Relaxed surfaces of Ga3InZn14O20 (P2/m)

Miller indices refer to the conventional cell with roughly a = 5.6 Å, b = 3.2 Å, c = 24.5 Å, beta = 94.2°. A slab's termination, or an adsorbate's site, needn't be the most stable one. Unless it was free, the lattice is the bulk crystal's, which may come from another functional.

A (001) slab (3 Ga, 1 In, 20 O and 14 Zn atoms), relaxed in r2SCAN:
38
Lattice="3.2225 0 0 0 5.5941 0 0 0 36.8917" pbc="T T F"
O 0 1.756 7.174
O 1.611 4.711 7.262
Zn 1.611 2.744 7.588
Ga 0 0.001 7.65
O 1.611 2.765 9.624
O 0 5.569 9.564
Zn 0 1.858 10.248
Zn 1.611 4.609 10.236
O 0 1.844 12.223
O 1.611 4.64 12.196
Zn 0 5.572 12.847
Zn 1.611 2.781 12.873
O 0 5.566 14.803
O 1.611 2.785 14.851
Zn 0 1.821 15.463
Zn 1.611 4.663 15.487
O 0 1.735 17.43
O 1.611 4.757 17.437
Ga 0 0 18.446
In 1.611 2.797 18.446
O 1.611 0.837 19.454
O 0 3.86 19.462
Zn 1.611 0.932 21.405
Zn 0 3.773 21.429
O 1.611 2.809 22.041
O 0 0.028 22.089
Zn 0 0.022 24.045
Zn 1.611 2.813 24.019
O 1.611 0.954 24.696
O 0 3.75 24.669
Zn 0 3.736 26.644
Zn 1.611 0.985 26.655
O 0 0.025 27.327
O 1.611 2.829 27.267
Ga 0 5.593 29.241
Zn 1.611 2.85 29.303
O 1.611 0.883 29.629
O 0 3.838 29.718

A (110) slab (12 Ga, 4 In, 80 O and 56 Zn atoms), relaxed in r2SCAN:
152
Lattice="6.4559 0 0 -1.4857 24.4162 0 0 0 24.5965" pbc="T T F"
O 0.144 1.018 7.377
O 0.023 6.398 7.405
O 3.249 6.416 7.437
O 3.222 11.588 7.429
O 0.095 11.698 7.419
O 3.094 1.088 7.457
O 3.3 15.482 7.63
Zn 0.047 2.873 7.694
Zn 3.222 2.938 7.721
Zn 0.036 8.229 7.701
Zn 3.25 8.258 7.709
Zn 3.269 13.578 7.675
O 0.105 15.378 7.677
Ga 0.086 13.556 7.888
O 0.09 20.811 8.015
O 3.351 20.877 8.056
In 4.851 0.123 8.204
Zn 4.869 5.741 8.193
Zn 1.631 5.773 8.218
O 1.631 9.163 8.226
Zn 0.081 18.975 8.238
Zn 3.352 19.024 8.235
O 4.878 3.687 8.251
O 1.614 3.753 8.297
O 4.882 9.041 8.331
Zn 4.876 11.087 8.282
Ga 1.668 11.189 8.324
Ga 1.595 0.227 8.388
Zn 4.904 16.022 8.511
Zn 1.729 16.108 8.506
O 1.724 18.133 8.749
O 1.66 13.238 8.785
O 4.924 13.402 8.763
O 4.936 18.062 8.773
Zn 1.692 21.452 8.82
Zn 4.979 21.505 8.859
O 1.619 23.445 8.984
O -1.407 23.48 9.142
O 1.522 1.107 10.113
O 4.95 1.085 10.135
O 4.868 6.31 10.141
O 1.628 6.402 10.149
Zn 1.613 3.085 10.236
Zn 4.88 3.068 10.23
Zn 4.866 8.308 10.232
Zn 1.633 8.432 10.231
O 1.599 10.957 10.238
O 4.917 11.251 10.319
O 1.706 15.735 10.527
Ga 4.926 13.557 10.578
Zn 1.687 13.775 10.606
O 4.961 15.501 10.57
Zn 1.731 18.737 10.702
Zn 4.941 18.742 10.705
O 4.95 20.716 10.737
O 1.73 20.749 10.751
In 1.757 24.381 10.951
Ga 4.952 24.398 10.969
O 0.016 3.729 11.09
O 3.249 3.689 11.062
Zn 0.032 5.733 11.069
Zn 3.236 5.725 11.053
O 3.268 8.79 11.219
O -0.003 8.919 11.206
Zn 3.273 10.833 11.229
Ga 0.026 10.924 11.211
O 0.055 13.108 11.437
O 3.343 13.304 11.515
Zn 3.344 16.115 11.512
Zn 0.09 16.177 11.513
O 3.342 18.102 11.614
O 0.103 18.16 11.615
Zn 0.097 21.323 11.649
Zn 3.357 21.344 11.655
O 0.016 23.334 11.742
O 3.452 23.341 11.848
O 6.365 0.977 12.749
O 3.345 0.984 12.855
Zn 0.005 2.974 12.942
Zn 3.265 2.995 12.948
O 0.019 6.216 12.983
O 3.258 6.158 12.981
Zn 3.272 8.141 13.083
Zn 0.017 8.203 13.084
O 0.019 11.014 13.081
O 3.307 11.211 13.16
Ga 3.336 13.394 13.385
Zn 0.089 13.485 13.367
O 3.365 15.4 13.39
O 0.094 15.529 13.378
Zn 0.126 18.593 13.543
Zn 3.33 18.585 13.527
O 0.113 20.629 13.535
O 3.346 20.589 13.506
Ga 3.38 24.337 13.627
In 0.119 24.353 13.645
O 1.631 3.569 13.845
O 4.867 3.602 13.86
Zn 1.63 5.581 13.894
Zn 4.877 5.576 13.892
O 4.857 8.817 14.026
Zn 1.675 10.543 13.991
Ga 4.891 10.761 14.019
O 1.656 8.584 14.069
O 4.9 13.067 14.278
O 1.763 13.361 14.359
Zn 1.728 15.886 14.366
Zn 4.952 16.01 14.364
O 1.734 17.916 14.447
Zn 1.748 21.234 14.36
Zn 4.937 21.251 14.367
O 4.95 18.008 14.456
O 1.839 23.211 14.484
O 4.868 23.234 14.462
O 4.769 0.838 15.455
O 1.742 0.873 15.612
Zn 4.838 2.813 15.737
Zn 1.67 2.867 15.777
O 1.637 6.185 15.848
O 4.882 6.257 15.823
O 4.893 10.916 15.833
O 1.701 11.08 15.811
Zn 1.633 8.21 16.091
Zn 4.914 8.297 16.085
Ga 1.766 24.091 16.208
Ga 1.694 13.129 16.273
Zn 4.942 13.231 16.314
O 4.936 15.277 16.265
O 1.748 20.565 16.299
O 4.939 20.631 16.345
Zn 0.01 5.294 16.361
Zn 3.281 5.343 16.359
O 1.731 15.155 16.37
Zn 1.73 18.546 16.379
Zn 4.949 18.577 16.403
In 4.967 24.195 16.393
O 0.011 3.442 16.54
O 3.272 3.508 16.581
Ga 3.276 10.762 16.708
O 3.256 8.94 16.92
Zn 0.093 10.74 16.921
Zn 0.112 16.06 16.888
Zn 3.326 16.09 16.895
Zn 0.14 21.38 16.875
Zn 3.315 21.446 16.902
O 0.061 8.836 16.967
O 0.267 23.23 17.139
O 3.267 12.62 17.178
O 0.14 12.73 17.168
O 0.112 17.903 17.159
O 3.339 17.92 17.191
O 3.217 23.3 17.22

A (20-1) slab (12 Ga, 4 In, 80 O and 56 Zn atoms), relaxed in r2SCAN:
152
Lattice="3.2225 0 0 0 48.8504 0 0 0 24.7554" pbc="T T F"
O 0 1.08 7.37
O 0 11.787 7.432
O 0 6.325 7.53
O 1.611 25.504 7.534
O 1.611 30.958 7.532
O 1.611 35.899 7.576
O 0 15.401 7.734
Zn 1.611 38.072 7.727
O 1.611 39.964 7.664
Zn 0 2.922 7.768
Zn 0 8.164 7.807
Zn 1.611 27.363 7.765
Zn 1.611 32.787 7.851
Ga 0 13.567 7.956
O 0 20.869 8.076
O 1.611 45.302 8.135
In 1.611 0.137 8.341
Zn 1.611 11.091 8.275
Zn 0 19.033 8.276
O 0 28.211 8.31
Zn 0 30.245 8.272
Zn 1.611 43.448 8.31
O 1.611 3.69 8.396
Zn 1.611 5.727 8.351
O 1.611 9.043 8.353
Ga 0 24.691 8.385
O 0 33.612 8.493
Ga 0 35.625 8.474
Zn 0 40.525 8.516
Zn 1.611 16.091 8.597
O 0 37.679 8.741
O 1.611 18.123 8.794
Zn 1.611 21.539 8.85
O 0 42.548 8.837
O 1.611 13.42 8.876
O 1.611 23.526 9.031
Zn 0 45.89 8.982
O 0 47.874 9.263
O 0 25.581 10.091
O 0 30.731 10.241
O 1.611 1.061 10.286
Zn 1.611 3.027 10.348
O 1.611 6.418 10.266
Zn 1.611 8.456 10.33
Zn 0 27.576 10.268
O 1.611 11.019 10.394
Zn 0 32.718 10.377
O 0 35.716 10.377
O 0 39.895 10.544
O 1.611 15.768 10.621
Ga 0 37.947 10.555
Zn 1.611 13.809 10.736
Zn 1.611 18.785 10.741
O 1.611 20.791 10.78
Zn 0 43.13 10.782
O 0 45.11 10.854
In 1.611 24.407 11.038
Ga 0 48.824 11.034
Zn 0 5.725 11.144
O 0 3.714 11.159
O 1.611 28.131 11.161
Zn 1.611 30.155 11.193
O 0 8.947 11.349
Ga 0 10.979 11.315
O 1.611 33.212 11.322
Zn 1.611 35.234 11.329
O 1.611 37.721 11.47
Zn 1.611 40.474 11.511
O 0 13.12 11.573
Zn 0 16.223 11.608
O 0 18.205 11.674
Zn 0 21.317 11.736
O 1.611 42.468 11.661
Zn 1.611 45.771 11.726
O 1.611 47.76 11.779
O 0 23.335 11.993
O 0 0.966 12.762
Zn 0 2.984 13.019
O 1.611 25.392 12.977
Zn 1.611 27.38 13.029
O 0 6.096 13.082
Zn 0 8.079 13.148
O 1.611 30.684 13.095
O 0 11.181 13.182
Zn 1.611 32.678 13.244
O 1.611 35.431 13.285
Ga 0 13.322 13.441
O 0 15.354 13.406
Zn 1.611 37.917 13.427
O 1.611 39.939 13.433
Zn 0 18.577 13.611
O 0 20.587 13.596
Zn 1.611 42.996 13.562
O 1.611 45.02 13.594
Ga 0 24.327 13.721
In 1.611 48.744 13.717
O 0 28.042 13.901
O 1.611 3.51 13.975
Zn 1.611 5.516 14.014
Zn 1.611 10.492 14.02
Zn 0 30.021 13.973
O 1.611 8.534 14.134
O 0 33.256 14.211
Ga 0 35.205 14.201
O 1.611 13.282 14.362
Zn 1.611 15.846 14.426
Zn 1.611 21.274 14.407
O 0 37.435 14.378
Zn 0 40.433 14.378
O 1.611 17.884 14.49
O 1.611 23.241 14.469
O 0 42.421 14.515
Zn 0 45.576 14.488
O 0 47.57 14.665
O 0 25.278 15.493
O 1.611 0.775 15.724
Zn 0 27.262 15.773
Zn 1.611 2.762 15.906
O 1.611 10.881 15.88
O 0 30.604 15.918
O 1.611 6.178 15.962
O 0 35.473 16.014
Zn 1.611 8.21 16.159
Zn 0 32.627 16.239
Ga 0 37.526 16.281
O 0 39.539 16.263
O 1.611 15.259 16.403
Zn 1.611 18.574 16.405
O 1.611 20.612 16.36
In 1.611 24.164 16.415
Zn 1.611 29.704 16.446
O 0 44.941 16.446
Ga 0 48.46 16.37
Zn 0 5.268 16.479
Zn 1.611 13.21 16.481
Zn 0 42.906 16.483
O 1.611 27.85 16.621
O 0 3.432 16.679
Ga 0 10.734 16.799
Zn 0 16.138 16.948
Zn 1.611 40.365 16.904
O 0 8.9 17.022
Zn 0 21.38 16.988
Zn 1.611 35.079 17.028
Zn 1.611 45.788 16.99
O 1.611 33.188 17.092
O 0 17.976 17.226
O 1.611 37.253 17.179
O 1.611 42.193 17.223
O 1.611 47.647 17.221
O 0 12.514 17.324
O 0 23.221 17.386

A (010) slab (12 Ga, 4 In, 80 O and 56 Zn atoms), relaxed in r2SCAN with the first 76 atoms held:
152
Lattice="5.5941 0 0 -1.7146 24.4012 0 0 0 25.6186" pbc="T T F"
In 2.797 0 10.392
O 0.837 1.007 10.392
Zn 0.931 2.957 10.392
O 2.806 3.598 10.392
Zn 2.8 5.577 10.392
O 0.948 6.277 10.392
Zn 0.948 8.249 10.392
O 2.837 8.767 10.392
Zn 2.864 10.749 10.392
O 0.942 11.079 10.392
O 2.938 13.322 10.392
Zn 1.016 13.652 10.392
O 1.042 15.634 10.392
Zn 2.931 16.152 10.392
O 2.932 18.124 10.392
Zn 1.079 18.824 10.392
O 1.074 20.803 10.392
Zn 2.948 21.444 10.392
O 3.042 23.394 10.392
Ga 0 0 12.004
O 3.859 1.019 12.004
Zn 3.772 2.988 12.004
O 0.03 3.645 12.004
Zn 0.032 5.6 12.004
O 3.753 6.2 12.004
Zn 3.764 8.162 12.004
O 0.002 8.941 12.004
Ga 0.034 10.906 12.004
O 3.815 11.276 12.004
O 0.065 13.125 12.004
Ga 3.846 13.495 12.004
O 3.878 15.46 12.004
Zn 0.115 16.239 12.004
O 0.127 18.201 12.004
Zn 3.847 18.802 12.004
O 3.849 20.757 12.004
Zn 0.107 21.413 12.004
O 0.02 23.383 12.004
In 2.797 0 13.615
O 0.837 1.007 13.615
Zn 0.931 2.957 13.615
O 2.806 3.598 13.615
Zn 2.8 5.577 13.615
O 0.948 6.277 13.615
Zn 0.948 8.249 13.615
O 2.837 8.767 13.615
Zn 2.864 10.749 13.615
O 0.942 11.079 13.615
O 2.938 13.322 13.615
Zn 1.016 13.652 13.615
O 1.042 15.634 13.615
Zn 2.931 16.152 13.615
O 2.932 18.124 13.615
Zn 1.079 18.824 13.615
O 1.074 20.803 13.615
Zn 2.948 21.444 13.615
O 3.042 23.394 13.615
Ga 0 0 15.226
O 3.859 1.019 15.226
Zn 3.772 2.988 15.226
O 0.03 3.645 15.226
Zn 0.032 5.6 15.226
O 3.753 6.2 15.226
Zn 3.764 8.162 15.226
O 0.002 8.941 15.226
Ga 0.034 10.906 15.226
O 3.815 11.276 15.226
O 0.065 13.125 15.226
Ga 3.846 13.495 15.226
O 3.878 15.46 15.226
Zn 0.115 16.239 15.226
O 0.127 18.201 15.226
Zn 3.847 18.802 15.226
O 3.849 20.757 15.226
Zn 0.107 21.413 15.226
O 0.02 23.383 15.226
O 2.907 9.086 7.075
O 0.852 11.336 7.099
O 3.027 13.065 7.099
O 0.973 15.315 7.075
O 2.845 3.686 7.18
O 0.977 6.436 7.176
Zn 2.785 11.031 7.157
Zn 1.094 13.37 7.157
O 2.903 17.965 7.176
O 1.035 20.716 7.18
Zn 1.231 8.323 7.32
Zn 2.648 16.079 7.32
In 2.797 0 7.354
O 1.017 1.007 7.352
Zn 2.604 5.554 7.394
Zn 1.276 18.847 7.394
O 2.863 23.394 7.352
Zn 1.188 2.887 7.494
Zn 2.691 21.514 7.494
Zn 3.772 8.385 8.649
Zn 0.107 16.016 8.649
Zn 3.817 3.082 8.746
Zn 0.005 5.764 8.696
O 0.065 8.965 8.749
Ga 0.074 10.982 8.707
Ga 3.806 13.419 8.707
O 3.814 15.436 8.749
Zn 3.875 18.637 8.696
Zn 0.062 21.319 8.746
Ga 0 0 8.801
O 3.894 1.094 8.83
O 0.056 3.726 8.781
O 3.734 6.306 8.779
O 3.852 11.216 8.843
O 0.027 13.186 8.843
O 0.146 18.096 8.779
O 3.823 20.675 8.781
O -0.015 23.307 8.83
O 0.882 1.078 16.706
O 2.997 23.323 16.706
Zn 1.021 3.063 16.83
O 0.936 11.088 16.814
O 2.943 13.314 16.814
Zn 2.858 21.339 16.83
In 2.797 0 16.887
O 2.893 3.625 16.914
Zn 2.813 5.685 16.917
O 0.957 6.363 16.872
Zn 0.973 8.403 16.919
O 2.876 8.855 16.896
Zn 2.868 10.865 16.904
Zn 1.011 13.536 16.904
O 1.004 15.546 16.896
Zn 2.906 15.998 16.919
O 2.922 18.038 16.872
Zn 1.067 18.716 16.917
O 0.987 20.776 16.914
Ga 0 0 18.019
Zn 4.081 2.793 18.189
Zn -0.153 5.494 18.212
Zn 4.032 18.907 18.212
Zn -0.202 21.608 18.189
Zn 4.029 8.2 18.293
Zn -0.149 16.201 18.293
O 4.059 0.906 18.442
O 0.12 3.665 18.443
Ga -0.106 11.038 18.376
Ga 3.986 13.363 18.376
O 3.76 20.736 18.443
O -0.18 23.495 18.442
O 3.803 6.356 18.462
O 0.077 18.045 18.462
O 0.016 9.207 18.554
O 3.674 11.479 18.607
O 0.206 12.922 18.607
O 3.863 15.195 18.554

A (111) slab (12 Ga, 4 In, 80 O and 56 Zn atoms), relaxed in r2SCAN:
152
Lattice="6.4559 0 0 0.1228 24.6724 0 0 0 25.8832" pbc="T T F"
O 3.328 16.127 7.229
O 0.086 16.051 7.33
Zn 3.286 14.281 7.372
Ga 0.11 14.289 7.506
O 1.641 13.388 7.668
O 4.983 13.484 7.889
O 4.991 1.023 8.169
O 1.485 1.079 8.242
Zn 6.542 19.353 8.247
O 6.546 21.196 8.209
Zn 4.876 16.521 8.282
Zn 1.766 16.57 8.254
Zn 3.347 19.445 8.257
O 3.348 21.299 8.273
Zn 4.893 2.815 8.74
O 4.925 18.444 8.684
O 1.735 18.492 8.672
Zn 1.615 2.869 8.765
In 3.241 0.049 8.896
O 4.872 6.204 8.859
O 1.641 6.256 8.915
Ga 6.442 0.145 9.098
Zn 1.681 21.652 9.143
Zn 4.988 21.691 9.191
O 3.266 3.515 9.416
Zn 4.876 7.958 9.435
O 6.465 3.569 9.469
Zn 1.648 8.03 9.471
Zn 3.257 5.532 9.627
Zn 0.029 5.557 9.646
O 1.607 11.158 9.643
O 1.614 23.579 9.573
O 4.951 11.321 9.672
Zn 1.698 13.188 9.698
O 5.052 23.59 9.731
Ga 4.93 13.277 9.815
O 1.704 15.516 9.92
O 4.925 15.409 9.957
O 3.288 8.669 10.187
O 6.461 8.77 10.154
Zn 3.288 10.66 10.347
Ga 6.498 10.697 10.389
O 6.517 13.279 10.736
Zn 4.936 18.631 10.711
Zn 1.724 18.653 10.702
O 3.337 13.263 10.786
O 3.341 0.783 10.937
O 6.369 0.814 10.923
O 4.947 20.608 10.922
O 1.728 20.653 10.94
Zn 0.109 15.779 10.997
Zn 3.294 15.757 11.004
Zn 3.271 2.725 11.314
Zn 6.466 2.749 11.329
O 0.106 17.845 11.421
O 3.326 17.801 11.428
O 3.268 5.883 11.626
O 6.476 5.938 11.639
In 1.757 24.263 11.617
Ga 4.952 24.27 11.63
Zn 6.547 21.137 11.89
Zn 3.357 21.163 11.898
Zn 3.281 7.829 12.028
Zn 6.474 7.884 12.044
O 1.645 3.239 12.231
O 4.863 3.262 12.26
O 6.465 10.692 12.279
O 3.314 10.872 12.348
O 6.473 23.103 12.251
O 3.451 23.099 12.363
Zn 4.876 5.238 12.526
Zn 1.64 5.255 12.519
Ga 3.322 12.994 12.639
Zn 0.079 13.153 12.662
O 3.345 14.987 12.892
O 0.094 15.18 12.905
O 1.66 8.254 12.979
O 4.864 8.447 12.992
Zn 1.674 10.281 13.221
Ga 4.887 10.44 13.244
Zn 0.113 18.179 13.364
Zn 3.333 18.196 13.357
O 4.758 0.334 13.52
O 4.895 12.562 13.535
O 1.736 0.331 13.632
O 1.744 12.741 13.604
O 3.346 20.172 13.623
O 0.108 20.194 13.653
Zn 1.735 15.55 13.839
Zn 4.928 15.605 13.856
Zn 1.662 2.297 13.993
Zn 4.852 2.271 13.986
O 1.733 17.496 14.244
O 4.941 17.551 14.257
In 0.119 23.843 14.266
Ga 3.38 23.836 14.253
O 1.647 5.588 14.462
O 4.883 5.632 14.455
Zn 1.743 20.685 14.554
Zn 4.938 20.709 14.569
O 0.025 2.781 14.943
Zn 1.644 7.655 14.886
Zn 4.915 7.676 14.879
O 4.868 22.651 14.946
O 3.262 2.826 14.962
O 1.84 22.62 14.96
O 1.692 10.155 15.147
O 4.872 10.17 15.097
Zn 0.029 4.781 15.181
Zn 3.273 4.803 15.172
Ga 1.711 12.736 15.494
Zn 4.921 12.774 15.536
O 1.748 14.664 15.729
O 4.921 14.765 15.696
O 3.284 8.025 15.926
O 0.049 7.918 15.963
Ga 3.279 10.156 16.068
Zn 0.056 10.246 16.185
O 3.258 12.112 16.211
O 0.146 12.276 16.24
Zn 1.725 17.877 16.237
O 3.28 24.517 16.153
Zn 4.952 17.902 16.256
O 0.262 24.527 16.31
Zn 0.105 15.404 16.412
Zn 3.333 15.476 16.449
O 1.744 19.865 16.414
O 4.943 19.919 16.467
Zn 3.221 1.743 16.692
Zn 0.072 1.782 16.74
Ga 1.767 23.289 16.785
O 0.112 17.178 16.969
O 3.337 17.23 17.024
In 4.968 23.385 16.988
Zn 0.138 20.565 17.118
Zn 3.316 20.619 17.144
O 6.474 4.942 17.211
O 3.284 4.99 17.199
O 4.861 2.135 17.61
Zn 4.862 3.989 17.626
Zn 1.667 4.081 17.637
Zn 3.333 6.912 17.601
Zn 6.443 6.864 17.629
O 0.268 22.355 17.641
O 1.663 2.238 17.675
O 3.218 22.41 17.714
O 3.226 9.95 17.994
O 0.113 10.046 18.215
Ga 1.644 9.145 18.377
Zn 4.923 9.153 18.511
O 1.667 7.382 18.553
O 4.881 7.307 18.654

A (11-1) slab (12 Ga, 4 In, 80 O and 56 Zn atoms), relaxed in r2SCAN:
152
Lattice="6.4559 0 0 -3.0942 24.4779 0 0 0 26.2901" pbc="T T F"
O 1.578 10.395 7.126
O 4.974 11.426 7.19
O 4.862 5.943 7.592
Zn 1.649 8.356 7.568
O 1.636 6.426 7.66
Zn 4.835 7.783 7.735
Zn 3.335 10.773 7.711
Ga -0.044 10.681 7.884
O 1.477 0.9 8.189
O 4.983 0.915 8.162
Zn 1.606 2.76 8.275
Zn 4.887 2.815 8.26
O 3.39 8.81 8.333
O -0.139 8.809 8.352
Zn 0.091 5.683 8.461
Zn 3.176 5.653 8.453
O 3.228 3.603 8.754
O 0.037 3.674 8.789
In 3.245 0.065 9.049
Ga -0.023 0.189 9.224
O 3.335 20.8 9.264
O 0.135 20.862 9.301
O 0.095 15.463 9.504
O 3.343 15.313 9.595
O 0.033 11.448 9.701
O 3.316 11.591 9.722
Zn 0.132 19.043 9.685
Zn 3.329 19.005 9.693
Zn 0.064 13.597 9.761
Ga 3.322 13.536 9.977
Zn -1.52 21.536 9.99
Zn 1.764 21.582 10.019
O -1.592 23.53 9.958
O 1.836 23.578 10.085
Zn 3.264 8.377 10.219
Zn 0.031 8.376 10.264
Zn 1.696 16.118 10.314
Zn -1.487 16.174 10.308
O 1.725 18.147 10.311
O -1.492 18.199 10.292
O 0.022 6.409 10.388
O 3.257 6.396 10.371
Zn 0.008 3.224 10.773
Zn 3.265 3.192 10.766
Zn 1.678 11.085 10.784
Ga 4.898 11.197 10.752
O -1.529 13.252 10.843
O -0.085 1.239 10.852
O 3.342 1.214 10.875
O 1.698 13.391 10.857
O 4.87 9.253 11.03
O 1.656 9.096 11.081
Zn 1.645 5.887 11.344
Zn 4.863 5.895 11.345
O 1.643 3.885 11.561
O 4.857 3.923 11.57
In 1.634 0.202 11.803
Ga 4.829 0.223 11.817
O -1.484 21.009 11.987
O 1.732 20.972 11.972
Zn -1.482 19.007 12.178
Zn 1.719 19.003 12.175
O -1.512 15.939 12.328
O 1.733 15.768 12.375
Zn -1.517 13.98 12.646
O 4.853 11.386 12.653
O 1.71 11.562 12.725
Ga 1.702 13.842 12.655
O 3.251 23.723 12.697
Zn 0.143 21.738 12.798
Zn 3.334 21.717 12.785
O 0.238 23.739 12.8
Zn 1.659 8.644 13.023
Zn 4.879 8.715 12.999
O 0.124 18.426 13.14
O 3.342 18.488 13.121
O 1.65 6.653 13.169
O 4.868 6.714 13.15
Zn 0.113 16.426 13.291
Zn 3.333 16.497 13.267
O 4.754 1.402 13.49
Zn 1.658 3.424 13.505
Zn 4.849 3.402 13.492
O 1.741 1.418 13.593
Zn 0.054 11.161 13.644
Ga 3.29 11.298 13.635
O 3.282 13.579 13.565
O 0.139 13.754 13.637
O 3.259 9.373 13.915
O 0.049 9.202 13.962
Zn 0.018 6.134 14.112
Zn 3.273 6.138 14.115
O 0.02 4.131 14.303
O 3.26 4.169 14.318
Ga 3.257 0.44 14.473
In -0.004 0.461 14.487
O 0.135 21.218 14.72
O 3.349 21.255 14.729
Zn 0.129 19.246 14.945
Zn 3.347 19.253 14.946
O 3.336 16.045 15.21
O 0.122 15.887 15.261
O 3.294 11.75 15.433
O 0.065 11.888 15.447
O -1.379 23.902 15.438
O 1.65 23.927 15.415
Ga 0.094 13.944 15.539
Zn 3.314 14.056 15.506
Zn -1.472 21.917 15.517
Zn 1.727 21.948 15.524
O -1.486 18.731 15.902
O 1.735 18.744 15.919
O 0.028 6.942 15.998
O 3.267 6.994 15.979
Zn 0.023 8.967 15.982
Zn 3.296 9.023 15.976
Zn -1.494 16.764 16.027
Zn 1.728 16.763 16.071
O 3.156 1.563 16.205
O 0.128 1.611 16.332
Zn 0.056 3.605 16.3
Zn 3.228 3.559 16.271
Ga 1.67 11.605 16.314
Zn 4.928 11.544 16.529
Zn 1.663 6.135 16.598
Zn 4.861 6.097 16.605
O 1.676 13.549 16.568
O -1.497 13.692 16.59
O 1.649 9.827 16.696
O 4.897 9.678 16.786
O 1.657 4.34 17.026
O 4.857 4.279 16.989
Ga 1.654 0.474 17.067
In 4.841 0.598 17.241
O -1.5 21.467 17.501
O 1.764 21.537 17.536
Zn -1.554 19.457 17.829
Zn 1.816 19.487 17.837
O -1.325 16.331 17.938
O 1.602 16.33 17.957
Zn 0.105 22.326 18.03
Zn 3.386 22.381 18.015
O -2.941 24.241 18.101
O 0.009 24.225 18.128
Ga -1.42 14.46 18.407
Zn 1.657 14.367 18.579
Zn 0.157 17.357 18.555
O 3.357 18.714 18.63
Zn 3.343 16.785 18.722
O 0.13 19.198 18.698
O 0.018 13.715 19.1
O 3.414 14.746 19.164
